Relaxed surfaces of Ca2Ba3Sr3Na2B6N12 (R-3m)

Miller indices refer to the conventional cell with roughly a = 10.9 Å, c = 12.6 Å. A slab's termination, or an adsorbate's site, needn't be the most stable one. Unless it was free, the lattice is the bulk crystal's, which may come from another functional.

A (12-32) slab (24 B, 12 Ba, 8 Ca, 48 N, 8 Na and 12 Sr atoms), relaxed in r2SCAN with the first 44 atoms held:
112
Lattice="10.5382 0 0 -0.4015 13.304 0 0 0 29.4778" pbc="T T F"
N 9.164 2.368 12.165
N 8.999 9.02 12.233
B 2.177 0.91 13.087
Na 7.376 0.898 13.07
Ba 2.032 4.235 13.086
Ba 7.301 4.235 13.086
B 1.887 7.561 13.085
Na 7.227 7.572 13.102
Sr 1.832 10.887 13.086
Sr 7.101 10.887 13.086
N 5.202 12.754 13.939
N 5.439 6.102 14.007
N 8.762 12.839 14.13
N 1.958 1.664 14.175
N 8.999 6.251 14.153
N 1.681 8.315 14.174
Sr 4.667 1.989 14.643
Ca 9.936 1.989 14.643
Ba 4.466 8.641 14.643
Ca 9.735 8.641 14.643
B 9.614 11.93 14.63
B 4.345 11.967 14.604
B 4.588 5.315 14.683
B 9.857 5.352 14.657
N 7.376 2.314 15.112
N 7.251 8.967 15.113
N -0.067 11.032 15.134
N 0.17 4.443 15.157
N 3.73 4.528 15.348
N 3.493 11.181 15.28
Na 1.958 3.08 16.217
B 7.157 3.069 16.2
Sr 1.832 6.395 16.201
Sr 7.101 6.395 16.201
Na 1.706 9.71 16.185
B 7.045 9.722 16.202
Ba 1.631 13.047 16.201
Ba 6.9 13.047 16.201
N 0.17 1.61 17.122
N -0.067 8.263 17.054
N 3.493 8.348 17.245
N 3.73 1.759 17.268
N 6.95 3.824 17.289
N 6.826 10.476 17.29
N 9.96 8.797 8.424
Ca 9.858 11.056 8.542
B 0.113 0.795 8.62
B -0.227 7.523 8.574
N 9.929 1.899 8.826
Ca 9.805 4.242 8.751
N 0.563 13.078 8.79
N 0.285 6.365 9.015
N 7.76 11.237 9.29
N 7.647 4.305 9.378
Ba 7.411 8.685 9.725
Ba 1.911 8.762 9.934
Sr 7.539 1.951 9.985
Sr 1.974 2.088 10.109
Na 2.068 5.366 10.066
Na 2.015 12.019 10.125
B 7.322 5.303 10.179
B 7.163 12.031 10.16
N 3.754 3.998 10.937
N 0.377 3.99 10.965
N 0.303 10.561 11.027
N 7.092 6.267 11.098
N 6.763 12.85 11.149
N 3.607 10.738 11.203
B 4.642 3.117 11.43
Ba 9.646 13.102 11.388
B 10.023 3.173 11.543
Sr 9.871 6.497 11.519
B 4.534 9.824 11.528
B 9.901 9.791 11.609
Ca 4.782 6.433 11.718
Ca 4.491 13.07 11.749
N 2.143 6.886 11.944
N 5.42 8.888 11.916
N 2.383 0.219 11.951
N 5.477 2.225 12.008
Sr 9.676 10.676 17.514
B 4.385 7.441 17.647
B 4.515 0.786 17.743
Ba 9.829 4.179 17.747
Ca 4.441 4.286 17.721
B 9.556 7.508 17.697
B 9.722 1.009 17.835
Ca 4.187 10.868 17.783
N 5.331 6.577 18.015
N 1.975 4.492 18.117
N 1.576 10.982 18.174
N 4.953 13.17 18.219
N 8.608 6.754 18.27
N 8.663 0.471 18.47
Sr 6.648 1.937 19.112
Na 6.965 5.309 19.146
B 1.516 11.926 19.139
B 1.899 5.237 19.244
Na 6.712 11.994 19.219
Sr 2.135 1.957 19.332
Ba 6.671 8.484 19.288
Ba 1.929 8.512 19.533
N 1.51 12.898 20.039
N 4.975 10.642 20.12
N 5.375 4.109 20.166
N 1.832 5.999 20.326
B 4.727 3.043 20.665
B 4.592 9.522 20.756
N 4.159 1.881 20.95
N 4.335 8.271 21.116
Sr 4.005 5.9 21.311
Ba 3.662 12.686 21.288

A (12-32) slab (24 B, 12 Ba, 8 Ca, 48 N, 8 Na and 12 Sr atoms), relaxed in r2SCAN with the first 42 atoms held:
112
Lattice="10.5382 0 0 -0.4015 13.304 0 0 0 28.4955" pbc="T T F"
N 0.571 0.122 12.233
N 7.653 4.647 12.189
N 0.334 6.711 12.21
N 7.376 11.298 12.188
N 4.132 0.208 12.424
N 3.895 6.86 12.356
Sr 2.233 2.075 13.277
Sr 7.502 2.075 13.277
Na 2.107 5.39 13.261
B 7.446 5.401 13.278
Ba 2.032 8.727 13.277
Ba 7.301 8.727 13.277
Na 1.958 12.064 13.293
B 7.157 12.052 13.276
N 0.334 3.942 14.13
N 0.17 10.593 14.197
N 3.895 4.027 14.321
N 3.73 10.742 14.344
N 7.227 6.156 14.365
N 6.95 12.807 14.364
B 4.746 3.118 14.821
B 10.015 3.155 14.795
Ca 4.667 6.481 14.834
Sr 9.936 6.481 14.834
B 4.588 9.844 14.848
Ca 4.466 13.133 14.834
Ba 9.735 13.133 14.834
B 9.857 9.807 14.874
N 2.384 0.155 15.304
N 5.603 2.219 15.325
N 2.107 6.806 15.303
N 5.439 8.935 15.348
N 9.164 2.368 15.471
N 8.999 9.02 15.539
B 2.177 0.91 16.393
Na 7.376 0.898 16.376
Ba 2.032 4.235 16.392
Ba 7.301 4.235 16.392
B 1.887 7.561 16.391
Na 7.227 7.572 16.408
Sr 1.832 10.887 16.392
Sr 7.101 10.887 16.392
N 10.16 0.335 8.309
Sr 0.143 2.672 8.294
N 0.391 6.396 8.266
Ba -0.078 8.909 8.395
N 4.35 13.219 8.594
B 9.662 12.381 8.716
B 5.275 5.295 8.782
B 10.138 5.496 8.825
B 4.89 12.018 8.773
Ca 4.746 2.156 8.874
N 4.726 6.502 8.891
N 5.934 4.157 9.017
Ca 4.585 8.788 9.008
N 2.444 2.43 9.214
N 5.543 10.928 9.196
N 2.303 8.895 9.435
N 9.483 11.239 9.394
N 9.398 4.564 9.455
Ba 1.812 13.051 9.787
Ba 7.295 13.211 9.945
Sr 2.263 6.366 9.964
Sr 7.567 6.288 10.081
Na 7.676 3.185 10.223
Na 7.449 9.925 10.184
B 2.253 3.166 10.31
B 2.13 9.815 10.384
N 9.117 8.352 10.981
N 5.897 1.8 11.18
N 5.591 8.588 11.215
N 2.083 3.912 11.408
N 1.957 10.702 11.368
N 9.261 1.9 11.462
Ba 4.856 4.399 11.614
B 10.004 7.53 11.583
Ca 10.148 4.27 11.734
Ca 9.997 11.005 11.676
Sr 4.651 11.101 11.673
B 5.003 1.002 11.786
B 10.195 1.012 11.809
B 4.745 7.707 11.765
N 5.356 6.249 17.434
N 9.116 6.153 17.358
N 8.738 12.69 17.431
N 1.649 8.323 17.498
N 5.245 12.737 17.486
N 2.04 1.575 17.587
Ca 9.812 8.8 17.663
Sr 4.912 1.981 17.845
Ca 9.883 1.961 17.755
B 9.782 5.11 17.872
Ba 4.577 8.74 17.927
B 9.704 11.89 17.879
B 4.301 5.725 18.109
B 4.272 12.007 18.055
N 0.161 11.127 18.328
N 0.021 4.199 18.461
N 3.297 11.27 18.61
N 3.159 5.338 18.704
N 7.254 9.35 18.676
N 7.814 1.621 18.789
B 7.232 2.784 19.112
N 6.474 3.868 19.109
Sr 7.292 6.153 19.325
Sr 0.977 6.5 19.277
Na 2.028 3.415 19.45
Na 1.6 9.772 19.406
B 8.198 8.804 19.496
Ba 7.103 12.53 19.507
Ba 1.585 13 19.457
N 9.25 8.076 19.913

A (10-14) slab (24 B, 12 Ba, 8 Ca, 48 N, 8 Na and 12 Sr atoms), relaxed in r2SCAN with the first 56 atoms held:
112
Lattice="10.9323 0 0 0 13.3101 0 0 0 28.7949" pbc="T T F"
Ba 0 0.318 11.891
Ca 5.466 0.318 11.891
B 5.466 3.609 11.917
Na 0 3.655 11.86
Sr 0 6.973 11.891
Ca 5.466 6.973 11.891
Na 0 10.29 11.921
B 5.466 10.337 11.865
N 5.466 11.261 12.836
N 5.466 4.544 12.88
N 1.724 2.24 12.956
N 9.209 2.24 12.956
N 1.685 8.896 13.022
N 9.247 8.896 13.022
B 2.756 1.479 13.353
B 8.177 1.479 13.353
Ba 2.733 4.808 13.391
Ba 8.199 4.808 13.391
B 2.711 8.136 13.43
B 8.222 8.136 13.43
Sr 2.733 11.463 13.391
Sr 8.199 11.463 13.391
N 3.781 0.719 13.761
N 7.151 0.719 13.761
N 3.742 7.375 13.827
N 7.19 7.375 13.827
N 0 5.071 13.903
N 0 11.664 13.947
Ca 0 2.642 14.892
Sr 5.466 2.642 14.892
B 0 6.006 14.866
Na 5.466 5.96 14.922
Ca 0 9.297 14.892
Ba 5.466 9.297 14.892
B 0 12.589 14.918
Na 5.466 12.635 14.862
N 0 6.93 15.837
N 0 0.213 15.882
N 3.781 4.566 16.024
N 7.151 4.566 16.024
N 3.742 11.219 15.958
N 7.19 11.219 15.958
Ba 2.733 0.477 16.393
Ba 8.199 0.477 16.393
B 2.756 3.805 16.431
B 8.177 3.805 16.431
Sr 2.733 7.132 16.393
Sr 8.199 7.132 16.393
B 2.711 10.458 16.354
B 8.222 10.458 16.354
N 1.724 3.044 16.828
N 9.209 3.044 16.828
N 1.685 9.698 16.762
N 9.247 9.698 16.762
N 5.466 0.741 16.904
N 5.466 7.334 16.949
N 0 6.842 8.246
N 0 0.112 8.521
B 0 1.32 9.035
Ba 5.466 4.988 9.025
B 0 7.927 8.995
Na 5.466 12.963 8.954
Ca 0 4.792 9.135
Ca 0 11.352 9.277
N 0 2.472 9.763
N 0 8.974 9.869
N 3.829 6.445 10.196
N 7.103 6.445 10.196
N 3.654 0.08 10.255
N 7.279 0.08 10.255
Ba 2.86 9.044 10.255
Ba 8.072 9.044 10.255
Sr 2.675 2.357 10.427
Sr 8.257 2.357 10.427
B 2.725 5.74 10.45
B 8.207 5.74 10.45
B 2.724 12.472 10.513
B 8.208 12.472 10.513
N 5.466 2.843 10.808
N 1.667 5.014 10.826
N 9.265 5.014 10.826
N 1.788 11.584 10.911
N 9.144 11.584 10.911
N 5.466 9.302 11.014
Ca 5.466 4.923 17.79
Na 0 8.289 17.774
B 5.466 1.628 17.895
Na 0 1.675 17.877
Ba 0 5.146 17.883
Ca 5.466 11.852 17.945
Sr 0 11.987 17.92
B 5.466 8.014 18.089
N 5.466 2.588 18.836
N 1.957 6.805 18.815
N 8.976 6.805 18.815
N 1.714 0.528 18.97
N 9.218 0.528 18.97
Sr 2.942 2.703 19.166
Sr 7.99 2.703 19.166
N 5.466 8.683 19.267
N 3.514 11.899 19.31
N 7.419 11.899 19.31
B 2.617 12.88 19.254
B 8.315 12.88 19.254
B 2.846 5.988 19.389
B 8.086 5.988 19.389
Ba 2.934 9.485 19.369
Ba 7.999 9.485 19.369
N 3.804 5.163 19.887
N 7.128 5.163 19.887
Na 5.466 3.75 20.782
Sr 5.466 6.76 20.779

A (0001) slab (18 B, 9 Ba, 6 Ca, 36 N, 6 Na and 9 Sr atoms), relaxed in r2SCAN with the first 40 atoms held:
84
Lattice="10.9323 0 0 5.4662 9.4677 0 0 0 30.5043" pbc="T T F"
Na 10.932 6.312 12.119
N 1.685 0.973 12.679
N 9.247 0.973 12.679
N 5.466 7.522 12.679
Ca 5.466 3.156 13.142
Sr 10.932 3.156 13.142
Sr 8.199 7.89 13.142
Sr 13.665 7.89 13.142
N 9.247 5.339 13.606
N 12.617 5.339 13.606
N 10.932 8.257 13.606
Na 0 0 14.165
B 8.222 4.747 14.234
B 13.643 4.747 14.234
B 10.932 9.442 14.234
N 5.466 1.165 14.851
N 3.742 4.151 14.851
N 7.19 4.151 14.851
Ba 2.733 1.578 15.252
Ba 8.199 1.578 15.252
Ba 5.466 6.312 15.252
Ca 10.932 6.312 15.252
N 10.932 1.99 15.653
N 7.19 8.472 15.653
N 14.675 8.472 15.653
Na 5.466 3.156 16.339
B 10.932 3.182 16.271
B 8.222 7.877 16.271
B 13.643 7.877 16.271
N 10.932 4.366 16.899
N 9.247 7.285 16.899
N 12.617 7.285 16.899
Ca 0 0 17.362
Sr 5.466 0 17.362
Sr 2.733 4.734 17.362
Sr 8.199 4.734 17.362
N 3.781 2.183 17.825
N 7.151 2.183 17.825
N 5.466 5.102 17.825
Na 10.932 6.312 18.385
Na 16.222 9.366 8.082
Sr 2.546 1.47 8.982
N 11.202 1.96 9.23
N 7.298 8.721 9.23
N 14.753 8.517 9.482
B 11.009 3.036 10.005
B 8.134 8.016 10.005
B 13.752 7.94 10.121
N 10.886 4.073 10.846
N 8.971 7.391 10.846
Ba 8.108 4.681 10.875
Ba 13.71 4.821 10.942
N 12.781 7.379 10.865
Ba 11.03 9.462 10.942
Ca 16.346 9.438 11.028
N 3.613 2.086 11.176
N 7.065 2.17 11.71
N 5.412 5.034 11.71
B 2.651 1.53 11.939
B 8.175 1.57 12.137
B 5.447 6.295 12.137
B 2.726 1.574 18.368
B 8.087 1.658 18.615
B 5.479 6.174 18.615
N 1.632 0.942 18.817
N 9.02 1.125 19.435
Ba 11.007 3.008 19.405
Ca 5.4 3.118 19.395
N 5.484 7.249 19.435
Ba 8.109 8.028 19.405
Ba 13.778 7.955 19.366
N 12.587 5.361 19.946
N 10.937 8.22 19.946
N 9.282 5.359 19.995
B 13.651 4.775 20.528
B 10.96 9.435 20.528
B 8.23 4.751 20.562
N 5.545 1.203 21.015
N 3.814 4.201 21.015
N 7.154 4.13 21.062
Ca 10.963 6.329 21.229
Sr 7.782 1.83 21.579
Sr 5.475 5.824 21.579
Na 3.612 2.085 21.823

A (0001) slab (18 B, 9 Ba, 6 Ca, 36 N, 6 Na and 9 Sr atoms), relaxed in r2SCAN with the first 40 atoms held:
84
Lattice="10.9323 0 0 5.4662 9.4677 0 0 0 30.5043" pbc="T T F"
Na 10.932 6.312 12.119
N 1.685 0.973 12.679
N 9.247 0.973 12.679
N 5.466 7.522 12.679
Ca 5.466 3.156 13.142
Sr 10.932 3.156 13.142
Sr 8.199 7.89 13.142
Sr 13.665 7.89 13.142
N 9.247 5.339 13.606
N 12.617 5.339 13.606
N 10.932 8.257 13.606
Na 0 0 14.165
B 8.222 4.747 14.234
B 13.643 4.747 14.234
B 10.932 9.442 14.234
N 5.466 1.165 14.851
N 3.742 4.151 14.851
N 7.19 4.151 14.851
Ba 2.733 1.578 15.252
Ba 8.199 1.578 15.252
Ba 5.466 6.312 15.252
Ca 10.932 6.312 15.252
N 10.932 1.99 15.653
N 7.19 8.472 15.653
N 14.675 8.472 15.653
Na 5.466 3.156 16.339
B 10.932 3.182 16.271
B 8.222 7.877 16.271
B 13.643 7.877 16.271
N 10.932 4.366 16.899
N 9.247 7.285 16.899
N 12.617 7.285 16.899
Ca 0 0 17.362
Sr 5.466 0 17.362
Sr 2.733 4.734 17.362
Sr 8.199 4.734 17.362
N 3.781 2.183 17.825
N 7.151 2.183 17.825
N 5.466 5.102 17.825
Na 10.932 6.312 18.385
Na 16.219 9.364 8.089
Sr 2.552 1.473 8.99
N 11.203 1.954 9.238
N 7.294 8.725 9.238
N 14.74 8.51 9.481
B 11.013 3.035 10.006
B 8.135 8.02 10.006
B 13.741 7.933 10.123
N 10.89 4.075 10.844
N 8.974 7.394 10.844
Ba 5.57 0.002 10.942
Ba 8.107 4.68 10.876
Ba 2.787 4.822 10.942
N 12.774 7.375 10.873
Ca 16.343 9.436 11.027
N 3.615 2.087 11.18
N 7.07 2.177 11.709
N 5.421 5.035 11.709
B 2.652 1.531 11.941
B 8.178 1.573 12.136
B 5.451 6.296 12.136
B 2.724 1.573 18.364
B 8.088 1.658 18.614
B 5.48 6.176 18.614
N 1.629 0.941 18.805
N 9.023 1.124 19.432
Ba 11.014 3.007 19.411
Ca 5.397 3.116 19.398
N 5.485 7.252 19.432
Ba 8.111 8.035 19.411
Ba 13.775 7.953 19.367
N 9.283 5.359 19.981
N 12.592 5.363 19.95
N 10.94 8.224 19.95
B 8.231 4.752 20.548
B 13.656 4.778 20.534
B 10.966 9.438 20.534
N 5.554 1.205 21.025
N 7.154 4.131 21.044
N 3.82 4.208 21.025
Ca 10.955 6.325 21.229
Sr 7.791 1.842 21.576
Sr 5.491 5.827 21.576
Na 3.656 2.111 21.889

A (11-20) slab (24 B, 12 Ba, 8 Ca, 48 N, 8 Na and 12 Sr atoms), relaxed in r2SCAN with the first 40 atoms held:
112
Lattice="7.5923 0 0 -1.1145 21.0469 0 0 0 26.7323" pbc="T T F"
N 1.741 4.394 11.642
N 5.294 6.129 11.642
N 1.183 14.918 11.642
N 4.737 16.652 11.642
N 1.724 0.828 11.681
N 5.311 9.695 11.681
N 1.167 11.352 11.681
N 4.754 20.219 11.681
Ca 0 0 13.366
Sr 3.796 0 13.366
N 6.89 2.45 13.366
Na 1.741 2.604 13.366
B 5.556 2.586 13.366
N 4.223 2.735 13.366
Ba -0.279 5.262 13.366
Ca 3.518 5.262 13.366
N 2.812 7.788 13.366
B 1.479 7.937 13.366
Na 5.294 7.919 13.366
N 0.145 8.073 13.366
Ca -0.557 10.523 13.366
Sr 3.239 10.523 13.366
N 6.333 12.974 13.366
Na 1.184 13.128 13.366
B 4.999 13.11 13.366
N 3.665 13.259 13.366
Ba -0.836 15.785 13.366
Ca 2.96 15.785 13.366
N 2.255 18.312 13.366
Na 4.737 18.443 13.366
B 0.921 18.461 13.366
N -0.412 18.597 13.366
N 1.724 0.828 15.051
N 1.741 4.394 15.09
N 5.294 6.129 15.09
N 5.311 9.695 15.051
N 1.167 11.352 15.051
N 1.183 14.918 15.09
N 4.737 16.652 15.09
N 4.754 20.219 15.051
Na 4.666 12.109 7.583
N 2.639 13.192 7.648
Ba 6.309 20.941 7.739
B 1.325 13.375 7.767
B 4.567 18.39 7.904
N 3.225 18.523 7.872
Sr 2.627 15.589 8.039
Na 0.769 18.348 8.042
N 5.912 18.35 8.043
N 0.15 13.966 8.076
Ca 2.727 20.745 8.224
Ca 6.516 15.784 8.34
N 5.606 0.563 9.401
N 4.616 15.149 9.449
N 0.737 20.443 9.396
N 5.226 11.472 9.691
N 0.696 16.759 9.736
N 1.434 9.465 9.829
N 1.307 6.33 9.866
N 5.739 4.058 10.024
Ba 3.367 7.87 10.362
Ba 3.136 12.863 10.435
Ba 3.618 2.915 10.496
Sr -0.51 12.885 10.487
B 1.794 0.107 10.563
B 4.693 15.856 10.571
B 4.621 20.944 10.569
B 1.514 5.359 10.719
Sr -0.381 7.969 10.685
B 1.297 10.398 10.745
B 5.273 10.561 10.661
B 0.933 15.796 10.675
Ba 2.802 18.244 10.706
Sr 6.542 18.463 10.733
Sr -0.096 2.703 10.826
B 5.542 5.143 10.777
Sr -0.096 2.703 15.906
B 5.542 5.143 15.956
B 1.514 5.359 16.013
Sr -0.381 7.969 16.047
B 1.297 10.398 15.987
Ba 2.802 18.244 16.027
Sr 6.542 18.463 15.999
B 5.273 10.561 16.071
B 0.933 15.796 16.057
B 1.794 0.107 16.169
Ba 3.618 2.915 16.236
Sr -0.51 12.885 16.246
B 4.693 15.856 16.162
B 4.621 20.944 16.163
Ba 3.136 12.863 16.297
Ba 3.367 7.87 16.37
N 5.739 4.058 16.708
N 1.307 6.33 16.866
N 1.434 9.465 16.904
N 5.226 11.472 17.041
N 0.696 16.759 16.997
N 5.606 0.563 17.332
N 4.616 15.149 17.283
N 0.737 20.443 17.336
Ca 6.516 15.784 18.392
Ca 2.727 20.745 18.509
N 0.15 13.966 18.656
Sr 2.627 15.589 18.693
Na 0.769 18.348 18.691
N 5.912 18.35 18.689
B 4.567 18.39 18.829
N 3.225 18.523 18.86
B 1.325 13.375 18.965
Ba 6.309 20.941 18.993
Na 4.666 12.109 19.149
N 2.639 13.192 19.084
